Relaxed structures: P63/mmc Cr2AlC(0001) on P-3m1 Mg3Nb6O11(11-20)

11 cells of Cr2AlC(0001) on 1 of Mg3Nb6O11(11-20), with [5-4-10] along [0001]; the film is strained by +4.3% and −1.8% in the plane and −1.0% along its normal. The learned potential PET-MAD placed the film on the substrate, for up to three pairs of terminations. DFT then relaxed up to 6 Å on each side of the interface, with the rest of the substrate held and the rest of the film rigid, and the same atoms of each slab alone.

The interface (22 Al, 22 C, 44 Cr, 24 Mg, 48 Nb and 88 O atoms), relaxed in r2SCAN+rVV10:
248
Lattice="7.4452 0 0 0 10.4464 0 0 0 50.4" pbc="T T F"
O 3.658 7.537 7.125
O 6.108 5.948 7.349
O 1.209 4.414 7.41
Nb 4.928 4.416 7.435
Nb 2.503 5.977 7.36
Nb 4.832 6.92 8.58
O 6.13 3.493 8.743
Nb 2.464 3.58 8.718
O 1.257 6.822 8.727
O 1.42 1.797 8.755
Mg 7.411 5.221 8.765
O 6.076 8.611 8.832
O 3.76 0.022 8.914
Mg 7.008 1.827 9.017
Mg 0.495 8.549 8.999
Nb 4.828 4.425 10.112
Nb 2.607 6.022 10.122
O 6.141 6.022 10.121
O 1.292 4.392 10.174
O 3.736 7.825 10.221
Nb 2.61 0.809 10.255
O 3.705 2.615 10.27
O 1.282 9.648 10.347
Nb 4.866 9.627 10.273
O 6.185 0.785 10.376
O 6.044 3.484 11.731
O 3.733 5.238 11.741
Mg 6.85 6.945 11.741
O 1.388 6.967 11.721
O 1.264 1.629 11.759
Nb 4.85 1.601 11.766
Mg 0.564 3.468 11.798
Nb 2.601 8.847 11.764
O 6.181 8.809 11.778
Mg 0.005 10.434 11.789
Nb 2.581 0.807 13.151
O 6.161 0.816 13.166
O 1.284 9.631 13.166
Nb 4.864 9.64 13.151
O 3.723 2.612 13.261
O 3.723 7.835 13.261
O 1.284 4.408 13.357
Nb 4.864 4.416 13.372
Nb 2.581 6.03 13.372
O 6.161 6.039 13.357
O 3.723 0 14.769
O 1.393 1.741 14.769
Mg 6.878 1.741 14.769
Nb 2.581 3.61 14.769
O 6.161 3.592 14.769
Mg 0 5.223 14.769
Nb 4.864 6.837 14.769
O 1.284 6.854 14.769
Mg 0.567 8.705 14.769
O 6.053 8.705 14.769
O 1.284 4.408 16.182
Nb 4.864 4.416 16.167
Nb 2.581 6.03 16.167
O 6.161 6.039 16.182
O 3.723 2.612 16.277
O 3.723 7.835 16.277
Nb 2.581 0.807 16.387
O 6.161 0.816 16.372
O 1.284 9.631 16.372
Nb 4.864 9.64 16.387
Mg 0 0 17.785
O 1.284 1.631 17.785
Nb 4.864 1.614 17.785
Mg 0.567 3.482 17.785
O 6.053 3.482 17.785
O 3.723 5.223 17.785
O 1.393 6.964 17.785
Mg 6.878 6.964 17.785
Nb 2.581 8.833 17.785
O 6.161 8.815 17.785
Nb 2.581 0.807 19.182
O 6.161 0.816 19.197
O 1.284 9.631 19.197
Nb 4.864 9.64 19.182
O 3.723 2.612 19.292
O 3.723 7.835 19.292
O 1.284 4.408 19.388
Nb 4.864 4.416 19.403
Nb 2.581 6.03 19.403
O 6.161 6.039 19.388
O 3.723 0 20.8
O 1.393 1.741 20.8
Mg 6.878 1.741 20.8
Nb 2.581 3.61 20.8
O 6.161 3.592 20.8
Mg 0 5.223 20.8
Nb 4.864 6.837 20.8
O 1.284 6.854 20.8
Mg 0.567 8.705 20.8
O 6.053 8.705 20.8
O 1.284 4.408 22.213
Nb 4.864 4.416 22.198
Nb 2.581 6.03 22.198
O 6.161 6.039 22.213
O 3.723 2.612 22.308
O 3.723 7.835 22.308
Nb 2.581 0.807 22.418
O 6.161 0.816 22.403
O 1.284 9.631 22.403
Nb 4.864 9.64 22.418
Mg 0 0 23.816
O 1.284 1.631 23.816
Nb 4.864 1.614 23.816
Mg 0.567 3.482 23.816
O 6.053 3.482 23.816
O 3.723 5.223 23.816
O 1.393 6.964 23.816
Mg 6.878 6.964 23.816
Nb 2.581 8.833 23.816
O 6.161 8.815 23.816
Nb 2.581 0.807 25.213
O 6.161 0.816 25.229
O 1.284 9.631 25.229
Nb 4.864 9.64 25.213
O 3.723 2.612 25.324
O 3.723 7.835 25.324
O 1.284 4.408 25.419
Nb 4.864 4.416 25.434
Nb 2.581 6.03 25.434
O 6.161 6.039 25.419
O 1.419 1.727 26.811
Mg 6.884 1.783 26.823
Nb 2.583 3.62 26.837
O 6.168 3.607 26.777
O 1.276 6.839 26.819
Nb 4.857 6.825 26.843
Mg 0.581 8.67 26.834
O 6.048 8.689 26.797
O 3.707 10.421 26.797
Mg 7.443 5.226 26.855
O 6.121 0.736 28.324
O 3.742 2.572 28.297
O 1.276 4.401 28.274
Nb 4.865 4.413 28.317
Nb 2.58 6.015 28.347
O 6.162 6.036 28.289
Nb 2.61 0.792 28.377
O 3.662 7.831 28.351
O 1.342 9.628 28.41
Nb 4.817 9.562 28.363
O 6.099 3.27 29.538
Mg 7.421 0.001 29.647
O 1.238 1.649 29.615
O 3.714 5.184 29.719
O 6.175 8.773 29.662
Nb 4.934 1.627 29.778
O 1.401 7.068 29.828
Mg 0.527 3.491 29.899
Mg 6.879 6.932 29.961
Nb 2.502 8.733 29.984
Nb 4.912 9.436 31.148
O 1.055 9.683 31.114
O 6.325 0.915 31.217
Nb 2.465 1.145 31.155
O 4.153 2.592 31.443
Cr 4.861 1.101 32.654
Cr 0.002 1.635 32.812
Cr 4.014 8.044 32.838
Cr 7.064 9.168 32.763
Cr 2.003 9.863 32.776
Cr 2.906 2.768 32.941
Cr 5.4 3.548 32.918
Cr 0.749 4.513 32.861
Cr 3.461 5.421 32.905
Cr 6.174 6.33 32.878
Cr 1.431 7.244 32.866
C 5.237 9.548 33.455
C 3.137 0.902 33.568
C 1.177 2.89 33.805
C 7.271 7.599 33.838
C 0.501 0.052 33.857
C 6.599 4.771 33.863
C 1.866 5.716 33.91
C 4.598 6.635 33.934
C 5.953 2.004 33.982
C 2.547 8.496 33.971
C 3.939 3.919 34.055
Cr 3.764 9.879 34.739
Cr 6.309 0.257 34.803
Cr 1.701 1.27 34.794
Cr 5.691 8.038 34.839
Cr 7.093 3.214 34.928
Cr 4.315 2.192 34.954
Cr 2.282 4.154 34.986
Cr 5.059 5.127 35.007
Cr 0.27 6.053 34.951
Cr 2.985 6.954 35.006
Cr 0.935 8.878 34.961
Al 4.754 0.608 36.984
Al 0.024 1.553 36.97
Al 2.684 2.505 36.997
Al 5.439 3.469 37.013
Al 0.662 4.453 37.02
Al 3.403 5.379 37.033
Al 6.109 6.407 37.004
Al 1.368 7.294 37.013
Al 4.097 8.292 36.976
Al 6.779 9.206 36.991
Al 2.091 10.162 36.959
Cr 6.367 0.341 39.058
Cr 1.63 1.29 39.058
Cr 4.337 2.24 39.058
Cr 7.044 3.19 39.058
Cr 2.306 4.139 39.058
Cr 5.014 5.089 39.058
Cr 0.276 6.039 39.058
Cr 2.983 6.989 39.058
Cr 5.691 7.938 39.058
Cr 0.953 8.888 39.058
Cr 3.66 9.838 39.058
C 0.515 0.029 40.127
C 3.223 0.979 40.127
C 5.93 1.929 40.127
C 1.192 2.878 40.127
C 3.899 3.828 40.127
C 6.607 4.778 40.127
C 1.869 5.728 40.127
C 4.576 6.677 40.127
C 7.284 7.627 40.127
C 2.546 8.577 40.127
C 5.253 9.526 40.127
Cr 4.811 0.666 41.171
Cr 0.073 1.615 41.171
Cr 2.78 2.565 41.171
Cr 5.488 3.515 41.171
Cr 0.75 4.465 41.171
Cr 3.457 5.414 41.171
Cr 6.165 6.364 41.171
Cr 1.427 7.313 41.171
Cr 4.134 8.263 41.171
Cr 6.841 9.213 41.171
Cr 2.103 10.162 41.171
Al 6.392 0.358 43.326
Al 1.655 1.308 43.326
Al 4.362 2.257 43.326
Al 7.069 3.207 43.326
Al 2.331 4.157 43.326
Al 5.039 5.106 43.326
Al 0.301 6.056 43.326
Al 3.008 7.006 43.326
Al 5.716 7.955 43.326
Al 0.978 8.905 43.326
Al 3.685 9.855 43.326

The strained slab of P63/mmc Cr2AlC(0001) alone (22 Al, 22 C and 44 Cr atoms), relaxed in r2SCAN+rVV10:
88
Lattice="7.4452 0 0 0 10.4464 0 0 0 24" pbc="T T F"
Cr 4.693 0.689 6.788
Cr 7.4 1.638 6.788
Cr 2.662 2.588 6.788
Cr 5.37 3.538 6.788
Cr 0.631 4.487 6.788
Cr 3.339 5.438 6.788
Cr 6.046 6.387 6.788
Cr 1.309 7.337 6.788
Cr 4.015 8.286 6.788
Cr 6.723 9.236 6.788
Cr 1.985 10.185 6.788
C 0.396 0.052 7.776
C 3.103 1.002 7.775
C 5.811 1.952 7.776
C 1.073 2.901 7.776
C 3.78 3.851 7.776
C 6.488 4.8 7.776
C 1.75 5.75 7.775
C 4.457 6.7 7.776
C 7.165 7.649 7.775
C 2.427 8.599 7.776
C 5.134 9.549 7.775
Cr 6.261 0.374 8.855
Cr 1.523 1.324 8.855
Cr 4.23 2.274 8.855
Cr 6.938 3.223 8.855
Cr 2.2 4.173 8.855
Cr 4.907 5.122 8.855
Cr 0.169 6.072 8.855
Cr 2.877 7.022 8.855
Cr 5.584 7.972 8.855
Cr 0.846 8.921 8.855
Cr 3.554 9.871 8.855
Al 4.646 0.674 10.928
Al 7.353 1.623 10.928
Al 2.615 2.573 10.928
Al 5.322 3.523 10.928
Al 0.585 4.473 10.928
Al 3.292 5.422 10.928
Al 5.999 6.372 10.928
Al 1.261 7.322 10.928
Al 3.969 8.271 10.928
Al 6.676 9.221 10.928
Al 1.938 10.171 10.928
Cr 6.257 0.369 12.992
Cr 1.52 1.319 12.992
Cr 4.227 2.269 12.992
Cr 6.934 3.218 12.992
Cr 2.196 4.168 12.992
Cr 4.904 5.118 12.992
Cr 0.166 6.067 12.992
Cr 2.873 7.017 12.992
Cr 5.581 7.967 12.992
Cr 0.843 8.916 12.992
Cr 3.55 9.866 12.992
C 0.405 0.058 14.061
C 3.113 1.008 14.061
C 5.82 1.957 14.061
C 1.082 2.907 14.061
C 3.789 3.857 14.061
C 6.497 4.806 14.061
C 1.759 5.756 14.061
C 4.466 6.706 14.061
C 7.174 7.655 14.061
C 2.436 8.605 14.061
C 5.143 9.555 14.061
Cr 4.701 0.694 15.105
Cr 7.408 1.644 15.105
Cr 2.67 2.594 15.105
Cr 5.378 3.543 15.105
Cr 0.64 4.493 15.105
Cr 3.347 5.443 15.105
Cr 6.055 6.392 15.105
Cr 1.317 7.342 15.105
Cr 4.024 8.292 15.105
Cr 6.731 9.241 15.105
Cr 1.994 10.191 15.105
Al 6.282 0.387 17.26
Al 1.545 1.336 17.26
Al 4.252 2.286 17.26
Al 6.959 3.235 17.26
Al 2.221 4.185 17.26
Al 4.929 5.135 17.26
Al 0.191 6.085 17.26
Al 2.898 7.034 17.26
Al 5.606 7.984 17.26
Al 0.868 8.934 17.26
Al 3.575 9.883 17.26

The interface (22 Al, 22 C, 44 Cr, 24 Mg, 48 Nb and 88 O atoms), relaxed in r2SCAN+rVV10:
248
Lattice="7.4452 0 0 0 10.4464 0 0 0 50.4" pbc="T T F"
O 3.658 7.537 7.01
O 6.108 5.948 7.233
Nb 2.503 5.977 7.244
O 1.209 4.414 7.294
Nb 4.928 4.416 7.319
Nb 4.832 6.92 8.464
O 1.42 1.797 8.639
O 6.13 3.493 8.627
Nb 2.464 3.58 8.602
Mg 7.411 5.221 8.649
O 1.257 6.822 8.612
O 6.076 8.611 8.716
O 3.76 0.022 8.798
Mg 7.008 1.827 8.901
Mg 0.495 8.549 8.884
Nb 4.828 4.425 9.996
Nb 2.607 6.022 10.007
O 6.141 6.022 10.005
Nb 2.61 0.809 10.14
O 1.292 4.392 10.059
O 3.736 7.825 10.105
O 3.705 2.615 10.155
O 1.282 9.648 10.232
Nb 4.866 9.627 10.158
O 6.185 0.785 10.26
O 1.264 1.629 11.644
O 6.044 3.484 11.615
O 3.733 5.238 11.626
Mg 6.85 6.945 11.626
O 1.388 6.967 11.605
Nb 2.601 8.847 11.648
Nb 4.85 1.601 11.65
Mg 0.564 3.468 11.683
O 6.181 8.809 11.663
Mg 0.005 10.434 11.674
Nb 2.581 0.807 13.035
Nb 4.864 9.64 13.035
O 6.161 0.816 13.051
O 3.723 2.612 13.146
O 3.723 7.835 13.146
O 1.284 9.631 13.051
O 1.284 4.408 13.241
O 6.161 6.039 13.241
Nb 4.864 4.416 13.256
Nb 2.581 6.03 13.256
O 3.723 0 14.654
O 1.393 1.741 14.654
Mg 6.878 1.741 14.654
Nb 2.581 3.61 14.654
O 6.161 3.592 14.654
Mg 0 5.223 14.654
Nb 4.864 6.837 14.654
O 1.284 6.854 14.654
Mg 0.567 8.705 14.654
O 6.053 8.705 14.654
O 1.284 4.408 16.066
Nb 4.864 4.416 16.051
Nb 2.581 6.03 16.051
O 6.161 6.039 16.066
O 3.723 2.612 16.161
O 3.723 7.835 16.161
Nb 2.581 0.807 16.272
O 6.161 0.816 16.257
O 1.284 9.631 16.257
Nb 4.864 9.64 16.272
Mg 0 0 17.669
O 1.284 1.631 17.669
Nb 4.864 1.614 17.669
Mg 0.567 3.482 17.669
O 6.053 3.482 17.669
O 3.723 5.223 17.669
O 1.393 6.964 17.669
Mg 6.878 6.964 17.669
Nb 2.581 8.833 17.669
O 6.161 8.815 17.669
Nb 2.581 0.807 19.067
O 6.161 0.816 19.082
O 1.284 9.631 19.082
Nb 4.864 9.64 19.067
O 3.723 2.612 19.177
O 3.723 7.835 19.177
O 1.284 4.408 19.272
Nb 4.864 4.416 19.287
Nb 2.581 6.03 19.287
O 6.161 6.039 19.272
O 3.723 0 20.685
O 1.393 1.741 20.685
Mg 6.878 1.741 20.685
Nb 2.581 3.61 20.685
O 6.161 3.592 20.685
Mg 0 5.223 20.685
Nb 4.864 6.837 20.685
O 1.284 6.854 20.685
Mg 0.567 8.705 20.685
O 6.053 8.705 20.685
O 1.284 4.408 22.097
Nb 4.864 4.416 22.082
Nb 2.581 6.03 22.082
O 6.161 6.039 22.097
O 3.723 2.612 22.193
O 3.723 7.835 22.193
Nb 2.581 0.807 22.303
O 6.161 0.816 22.288
O 1.284 9.631 22.288
Nb 4.864 9.64 22.303
Mg 0 0 23.701
O 1.284 1.631 23.701
Nb 4.864 1.614 23.701
Mg 0.567 3.482 23.701
O 6.053 3.482 23.701
O 3.723 5.223 23.701
O 1.393 6.964 23.701
Mg 6.878 6.964 23.701
Nb 2.581 8.833 23.701
O 6.161 8.815 23.701
Nb 2.581 0.807 25.098
O 6.161 0.816 25.113
O 1.284 9.631 25.113
Nb 4.864 9.64 25.098
O 3.723 2.612 25.208
O 3.723 7.835 25.208
O 1.284 4.408 25.304
Nb 4.864 4.416 25.319
Nb 2.581 6.03 25.319
O 6.161 6.039 25.304
O 3.725 -0.001 26.696
O 1.407 1.749 26.692
Mg 6.884 1.775 26.705
Nb 2.583 3.615 26.705
O 6.173 3.606 26.674
Mg 0.001 5.226 26.73
O 1.273 6.844 26.679
Nb 4.86 6.832 26.711
Mg 0.568 8.68 26.711
O 6.045 8.702 26.691
O 3.757 2.597 28.177
O 1.285 4.401 28.154
Nb 4.891 4.425 28.199
Nb 2.567 6.039 28.207
O 6.17 6.058 28.164
O 3.681 7.865 28.198
Nb 2.601 0.833 28.285
O 6.169 0.788 28.265
Nb 4.862 9.62 28.274
O 1.293 9.675 28.28
O 6.12 3.382 29.519
O 3.698 5.199 29.542
O 1.282 1.658 29.602
O 1.361 7.093 29.557
O 6.204 8.813 29.579
Mg 7.441 0.037 29.655
Nb 4.922 1.682 29.683
Nb 2.511 8.801 29.704
Mg 0.575 3.466 29.761
Mg 6.896 6.993 29.765
Nb 2.632 0.891 31.003
Nb 4.855 9.535 30.989
O 6.199 0.811 31.132
O 1.2 9.717 31.094
O 3.967 2.493 31.291
Al 3.224 7.784 32.803
Al 6.378 1.02 32.945
Al 1.055 9.585 32.904
Al 4.306 2.958 32.99
Al 7.126 4.036 32.96
Al 2.349 4.927 33.02
Al 5.166 5.854 32.973
Al 0.352 6.709 32.976
Al 1.537 2.198 33.077
Al 5.879 8.53 33.171
Al 3.804 0.037 33.257
Cr 2.126 0.455 35.028
Cr 4.86 1.419 35.031
Cr 2.804 3.308 35.026
Cr 5.521 4.248 35.028
Cr 3.514 6.154 35.014
Cr 1.491 8.043 34.953
Cr 6.895 9.954 35.008
Cr 0.087 2.371 35.063
Cr 0.783 5.191 35.065
Cr 6.218 7.052 35.102
Cr 4.192 8.952 35.115
C 0.547 0.774 36.088
C 3.264 1.717 36.08
C 5.956 2.673 36.107
C 1.229 3.615 36.113
C 3.938 4.566 36.079
C 6.65 5.492 36.137
C 1.92 6.464 36.073
C 4.631 7.385 36.139
C 7.352 8.359 36.074
C 2.585 9.307 36.083
C 5.309 10.262 36.094
Cr 3.71 0.141 37.149
Cr 3.023 7.716 37.149
Cr 1.005 9.622 37.127
Cr 6.413 1.076 37.153
Cr 1.678 2.03 37.15
Cr 4.375 2.982 37.154
Cr 7.086 3.925 37.176
Cr 2.365 4.882 37.152
Cr 5.055 5.806 37.173
Cr 0.357 6.795 37.16
Cr 5.772 8.685 37.165
Al 2.102 0.435 39.219
Al 4.809 1.385 39.219
Al 0.071 2.335 39.219
Al 2.779 3.284 39.219
Al 5.486 4.234 39.219
Al 0.748 5.184 39.219
Al 3.455 6.133 39.219
Al 6.163 7.083 39.219
Al 1.425 8.033 39.219
Al 4.132 8.982 39.219
Al 6.84 9.932 39.219
Cr 3.699 0.118 41.311
Cr 6.406 1.067 41.311
Cr 1.668 2.017 41.311
Cr 4.376 2.967 41.311
Cr 7.083 3.917 41.311
Cr 2.345 4.866 41.311
Cr 5.052 5.816 41.311
Cr 0.315 6.766 41.311
Cr 3.022 7.715 41.311
Cr 5.729 8.665 41.311
Cr 0.991 9.615 41.311
C 0.549 0.756 42.395
C 3.256 1.706 42.395
C 5.963 2.655 42.395
C 1.226 3.605 42.395
C 3.933 4.554 42.395
C 6.64 5.504 42.395
C 1.902 6.454 42.395
C 4.61 7.404 42.395
C 7.317 8.353 42.395
C 2.579 9.303 42.395
C 5.287 10.253 42.395
Cr 2.144 0.447 43.382
Cr 4.851 1.397 43.382
Cr 0.113 2.347 43.382
Cr 2.821 3.297 43.382
Cr 5.528 4.246 43.382
Cr 0.79 5.196 43.382
Cr 3.497 6.146 43.382
Cr 6.205 7.095 43.382
Cr 1.467 8.045 43.382
Cr 4.174 8.995 43.382
Cr 6.881 9.944 43.382

The strained slab of P63/mmc Cr2AlC(0001) alone (22 Al, 22 C and 44 Cr atoms), relaxed in r2SCAN+rVV10:
88
Lattice="7.4452 0 0 0 10.4464 0 0 0 24" pbc="T T F"
Al 3.749 0.152 6.849
Al 6.457 1.108 6.849
Al 4.428 3.009 6.849
Al 7.134 3.953 6.848
Al 2.395 4.901 6.848
Al 5.103 5.854 6.849
Al 0.366 6.807 6.85
Al 5.781 8.704 6.849
Al 1.042 9.65 6.848
Al 1.72 2.06 6.85
Al 3.074 7.757 6.85
Cr 2.163 0.47 8.915
Cr 4.87 1.42 8.916
Cr 0.132 2.37 8.917
Cr 2.841 3.32 8.918
Cr 5.548 4.269 8.918
Cr 0.81 5.218 8.916
Cr 3.517 6.168 8.916
Cr 6.224 7.118 8.917
Cr 1.486 8.068 8.918
Cr 4.194 9.017 8.918
Cr 6.901 9.967 8.916
C 0.577 0.785 9.974
C 3.284 1.735 9.974
C 5.991 2.685 9.975
C 1.254 3.635 9.975
C 3.961 4.584 9.975
C 6.668 5.534 9.974
C 1.93 6.483 9.974
C 4.637 7.433 9.975
C 7.345 8.383 9.975
C 2.607 9.333 9.975
C 5.315 10.282 9.974
Cr 3.731 0.154 11.034
Cr 6.438 1.103 11.034
Cr 1.7 2.053 11.034
Cr 4.408 3.003 11.035
Cr 7.115 3.953 11.035
Cr 2.377 4.903 11.034
Cr 5.084 5.852 11.035
Cr 0.347 6.802 11.035
Cr 3.054 7.751 11.035
Cr 5.762 8.701 11.035
Cr 1.023 9.651 11.034
Al 2.119 0.458 13.099
Al 4.826 1.408 13.099
Al 0.089 2.358 13.099
Al 2.796 3.307 13.099
Al 5.503 4.257 13.099
Al 0.765 5.207 13.099
Al 3.473 6.156 13.099
Al 6.18 7.106 13.099
Al 1.442 8.056 13.099
Al 4.15 9.005 13.099
Al 6.857 9.955 13.099
Cr 3.716 0.141 15.191
Cr 6.423 1.09 15.191
Cr 1.686 2.04 15.191
Cr 4.393 2.99 15.191
Cr 7.1 3.939 15.191
Cr 2.362 4.889 15.191
Cr 5.07 5.839 15.191
Cr 0.332 6.788 15.191
Cr 3.039 7.738 15.191
Cr 5.747 8.688 15.191
Cr 1.009 9.637 15.191
C 0.566 0.779 16.275
C 3.273 1.728 16.275
C 5.981 2.678 16.275
C 1.243 3.628 16.275
C 3.95 4.577 16.275
C 6.657 5.527 16.275
C 1.92 6.477 16.275
C 4.627 7.426 16.275
C 7.334 8.376 16.275
C 2.596 9.326 16.275
C 5.304 10.275 16.275
Cr 2.161 0.47 17.262
Cr 4.868 1.42 17.262
Cr 0.13 2.37 17.262
Cr 2.838 3.32 17.262
Cr 5.545 4.269 17.262
Cr 0.807 5.219 17.262
Cr 3.515 6.168 17.262
Cr 6.222 7.118 17.262
Cr 1.484 8.068 17.262
Cr 4.191 9.018 17.262
Cr 6.899 9.967 17.262

The interface (22 Al, 22 C, 44 Cr, 24 Mg, 48 Nb and 88 O atoms), relaxed in r2SCAN+rVV10:
248
Lattice="7.4452 0 0 0 10.4464 0 0 0 50.4" pbc="T T F"
O 3.36 2.787 7.075
O 1.519 9.88 7.107
O 5.851 6.064 7.297
Nb 2.561 0.895 7.502
Nb 4.476 4.547 7.507
O 1.063 1.83 8.486
O 6.064 3.672 8.509
Mg 0.649 8.715 8.475
Mg 7.358 5.335 8.59
O 1.22 6.824 8.604
O 3.892 0.141 8.667
O 6.133 8.717 8.726
Mg 6.628 1.854 8.753
Nb 5.04 6.979 8.82
Nb 2.539 3.366 8.906
Nb 2.537 6.091 9.826
O 1.142 4.41 9.916
O 3.629 7.898 10.039
Nb 4.819 4.478 10.117
O 6.176 6.076 10.134
Nb 2.508 0.838 10.214
Nb 4.882 9.645 10.222
O 1.285 9.654 10.214
O 6.153 0.839 10.287
O 3.724 2.655 10.314
O 1.466 6.941 11.591
Nb 2.594 8.85 11.648
Nb 4.865 1.597 11.726
O 1.283 1.658 11.653
Mg 0.563 3.521 11.664
O 6.056 3.477 11.651
O 3.673 5.275 11.654
Mg 6.956 7.014 11.72
O 6.172 8.821 11.669
Mg 0.002 10.436 11.667
Nb 2.581 0.807 13.064
O 6.161 0.816 13.079
O 1.284 9.631 13.079
Nb 4.864 9.64 13.064
O 3.723 2.612 13.174
O 3.723 7.835 13.174
O 1.284 4.408 13.27
Nb 4.864 4.416 13.285
Nb 2.581 6.03 13.285
O 6.161 6.039 13.27
O 3.723 0 14.682
O 1.393 1.741 14.682
Mg 6.878 1.741 14.682
Nb 2.581 3.61 14.682
O 6.161 3.592 14.682
Mg 0 5.223 14.682
Nb 4.864 6.837 14.682
O 1.284 6.854 14.682
Mg 0.567 8.705 14.682
O 6.053 8.705 14.682
O 1.284 4.408 16.095
Nb 4.864 4.416 16.08
Nb 2.581 6.03 16.08
O 6.161 6.039 16.095
O 3.723 2.612 16.19
O 3.723 7.835 16.19
Nb 2.581 0.807 16.3
O 6.161 0.816 16.285
O 1.284 9.631 16.285
Nb 4.864 9.64 16.3
Mg 0 0 17.698
O 1.284 1.631 17.698
Nb 4.864 1.614 17.698
Mg 0.567 3.482 17.698
O 6.053 3.482 17.698
O 3.723 5.223 17.698
O 1.393 6.964 17.698
Mg 6.878 6.964 17.698
Nb 2.581 8.833 17.698
O 6.161 8.815 17.698
Nb 2.581 0.807 19.096
O 6.161 0.816 19.11
O 1.284 9.631 19.11
Nb 4.864 9.64 19.096
O 3.723 2.612 19.206
O 3.723 7.835 19.206
O 1.284 4.408 19.301
Nb 4.864 4.416 19.316
Nb 2.581 6.03 19.316
O 6.161 6.039 19.301
O 3.723 0 20.714
O 1.393 1.741 20.714
Mg 6.878 1.741 20.714
Nb 2.581 3.61 20.714
O 6.161 3.592 20.714
Mg 0 5.223 20.714
Nb 4.864 6.837 20.714
O 1.284 6.854 20.714
Mg 0.567 8.705 20.714
O 6.053 8.705 20.714
O 1.284 4.408 22.126
Nb 4.864 4.416 22.111
Nb 2.581 6.03 22.111
O 6.161 6.039 22.126
O 3.723 2.612 22.221
O 3.723 7.835 22.221
Nb 2.581 0.807 22.332
O 6.161 0.816 22.317
O 1.284 9.631 22.317
Nb 4.864 9.64 22.332
Mg 0 0 23.729
O 1.284 1.631 23.729
Nb 4.864 1.614 23.729
Mg 0.567 3.482 23.729
O 6.053 3.482 23.729
O 3.723 5.223 23.729
O 1.393 6.964 23.729
Mg 6.878 6.964 23.729
Nb 2.581 8.833 23.729
O 6.161 8.815 23.729
Nb 2.581 0.807 25.127
O 6.161 0.816 25.142
O 1.284 9.631 25.142
Nb 4.864 9.64 25.127
O 3.723 2.612 25.237
O 3.723 7.835 25.237
O 1.284 4.408 25.332
Nb 4.864 4.416 25.347
Nb 2.581 6.03 25.347
O 6.161 6.039 25.332
Nb 2.573 3.607 26.748
O 6.176 3.573 26.724
Mg 7.438 5.23 26.736
O 1.261 6.879 26.698
O 3.663 0.038 26.767
O 1.385 1.691 26.752
Mg 6.822 1.71 26.785
Nb 4.885 6.846 26.765
Mg 0.571 8.737 26.826
O 6.029 8.767 26.75
O 1.28 4.431 28.11
Nb 2.589 6.101 28.081
Nb 4.859 4.365 28.159
O 6.175 6.011 28.203
O 3.702 7.861 28.173
O 3.653 2.618 28.301
Nb 4.762 9.679 28.348
O 6.046 0.823 28.402
Nb 2.436 0.888 28.428
O 1.291 9.612 28.506
O 6.188 8.766 29.515
O 1.169 1.637 29.596
Mg 0.387 3.405 29.575
O 3.743 5.141 29.588
Mg 7.4 0.021 29.744
O 5.915 3.265 29.661
O 1.44 7.093 29.721
Nb 4.787 1.631 29.948
Mg 6.908 6.947 29.862
Nb 2.529 8.833 30.099
O 3.88 7.508 30.85
O 0.917 4.625 30.934
Nb 2.509 5.702 30.952
Nb 5.048 9.216 31.145
O 6.18 0.708 31.186
Cr 4.74 0.823 32.6
Cr 1.958 9.872 32.659
Cr 7.311 1.385 32.762
Cr 2.757 2.447 32.783
Cr 0.685 4.421 32.832
Cr 3.825 7.782 32.788
Cr 6.961 8.9 32.845
Cr 5.292 3.442 32.874
Cr 6.003 6.182 32.96
Cr 1.282 7.14 32.993
Cr 3.331 5.232 33.114
C 5.102 9.331 33.438
C 1.047 2.696 33.647
C 3.084 0.793 33.664
C 0.419 10.319 33.804
C 5.832 1.829 33.853
C 6.505 4.609 33.868
C 2.431 8.418 33.902
C 3.768 3.596 33.982
C 7.12 7.41 33.987
C 1.728 5.547 34.056
C 4.466 6.491 34.058
Cr 3.645 9.706 34.715
Cr 6.226 0.133 34.791
Cr 1.543 1.12 34.783
Cr 4.212 1.993 34.904
Cr 6.983 3.012 34.859
Cr 5.527 7.909 34.874
Cr 2.125 3.868 34.96
Cr 4.935 4.865 35.037
Cr 0.138 5.859 35.016
Cr 0.854 8.774 34.979
Cr 2.861 6.854 35.084
Al 7.358 1.38 36.948
Al 4.647 0.434 36.971
Al 2.591 2.322 36.994
Al 5.335 3.257 37.007
Al 0.534 4.228 37.024
Al 3.256 5.166 37.02
Al 5.959 6.217 37.026
Al 1.234 7.141 37.036
Al 3.984 8.144 37.011
Al 6.663 9.047 36.998
Al 1.984 9.996 36.964
Cr 6.247 0.16 39.061
Cr 1.51 1.11 39.061
Cr 4.217 2.06 39.061
Cr 6.924 3.009 39.061
Cr 2.186 3.959 39.061
Cr 4.894 4.909 39.061
Cr 0.156 5.858 39.061
Cr 2.863 6.808 39.061
Cr 5.571 7.758 39.061
Cr 0.833 8.707 39.061
Cr 3.54 9.657 39.061
C 3.103 0.799 40.129
C 5.81 1.748 40.129
C 1.072 2.698 40.129
C 3.779 3.648 40.129
C 6.487 4.597 40.129
C 1.749 5.547 40.129
C 4.456 6.497 40.129
C 7.164 7.446 40.129
C 2.426 8.396 40.129
C 5.133 9.346 40.129
C 0.395 10.295 40.129
Cr 4.691 0.485 41.174
Cr 7.398 1.435 41.174
Cr 2.66 2.385 41.174
Cr 5.368 3.334 41.174
Cr 0.63 4.284 41.174
Cr 3.337 5.234 41.174
Cr 6.045 6.183 41.174
Cr 1.307 7.133 41.174
Cr 4.014 8.083 41.174
Cr 6.721 9.032 41.174
Cr 1.983 9.982 41.174
Al 6.272 0.177 43.329
Al 1.535 1.127 43.329
Al 4.242 2.077 43.329
Al 6.949 3.026 43.329
Al 2.211 3.976 43.329
Al 4.919 4.926 43.329
Al 0.181 5.875 43.329
Al 2.888 6.825 43.329
Al 5.596 7.775 43.329
Al 0.858 8.725 43.329
Al 3.565 9.674 43.329
